Relaxed point defects in Ta3Zn3N (Fd-3m)

Each is one defect in a periodic cell, named by the atoms that it adds and removes. Nearby atoms may have rearranged, and its site needn't be the most stable one. Unless it was free, the lattice is the bulk crystal's, which may come from another functional.

One N vacancy (N7Ta24Zn24), relaxed in r2SCAN:
55
Lattice="5.7834 0 5.7834 0 -5.7834 -5.7834 17.3503 17.3503 11.5669" pbc="T T T"
Zn 2.374 -3.41 -3.404
Ta 4.319 -3.569 -1.48
Ta 2.214 -1.464 -1.48
Ta 7.195 1.412 -0.631
N 2.912 -2.871 -0.019
N 8.655 2.871 0.019
Zn 6.267 -3.377 0.488
Zn 2.406 0.483 0.488
Ta 4.372 -1.412 0.631
Ta 7.199 -0.629 1.415
Ta 5.154 1.416 1.415
Ta 9.352 1.464 1.48
Ta 7.248 3.569 1.48
N 8.675 0 2.892
N 5.783 2.892 2.892
Zn 5.287 -0.496 3.369
Zn 9.193 3.41 3.404
Zn 11.088 5.304 3.4
Ta 7.251 1.468 3.566
Ta 13.024 7.241 3.559
Ta 10.151 0.629 4.368
Ta 6.412 4.368 4.368
Zn 11.084 3.377 5.295
Zn 9.161 5.3 5.295
Zn 5.791 0.008 5.762
Zn 8.675 2.892 5.783
Zn 11.559 5.776 5.805
Zn 14.459 8.675 5.783
Zn 13.959 6.276 6.273
Zn 12.06 8.175 6.273
Ta 16.681 7.234 7.224
Ta 13.017 10.898 7.224
Ta 10.099 4.316 8.001
Ta 15.893 10.11 8.008
Zn 12.063 6.279 8.198
Zn 13.962 8.178 8.174
Zn 17.829 12.046 8.167
Zn 14.483 5.797 8.664
Zn 11.581 8.7 8.664
N 17.35 8.675 8.675
N 14.459 11.567 8.675
Zn 20.218 11.553 8.687
Zn 17.336 14.434 8.687
Ta 15.893 8.015 10.127
Ta 13.798 10.109 10.127
Ta 18.02 10.116 10.126
Ta 15.9 12.236 10.126
Ta 18.797 13.013 10.899
Zn 20.742 11.074 11.077
Zn 16.858 14.958 11.077
N 17.35 11.567 11.567
Ta 15.904 10.121 12.234
Ta 20.902 13.024 13.007
Ta 18.808 15.119 13.007
Zn 20.739 14.955 14.96
